Relaxed surfaces of ZrAl4C4 (P-3m1)

Miller indices refer to the conventional cell with roughly a = 3.3 Å, c = 10.9 Å. A slab's termination, or an adsorbate's site, needn't be the most stable one. Unless it was free, the lattice is the bulk crystal's, which may come from another functional.

A (0001) slab (4 Al, 4 C and 1 Zr atoms), relaxed in r2SCAN:
9
Lattice="3.3467 0 0 -1.6733 2.8983 0 0 0 24.1292" pbc="T T F"
Al 1.673 0.966 7.601
C 0 1.932 7.804
Al 0 1.932 9.756
C 1.673 0.966 10.686
Zr 0 0 12.065
C 0 1.932 13.444
Al 1.673 0.966 14.373
C 1.673 0.966 16.325
Al 0 1.932 16.529
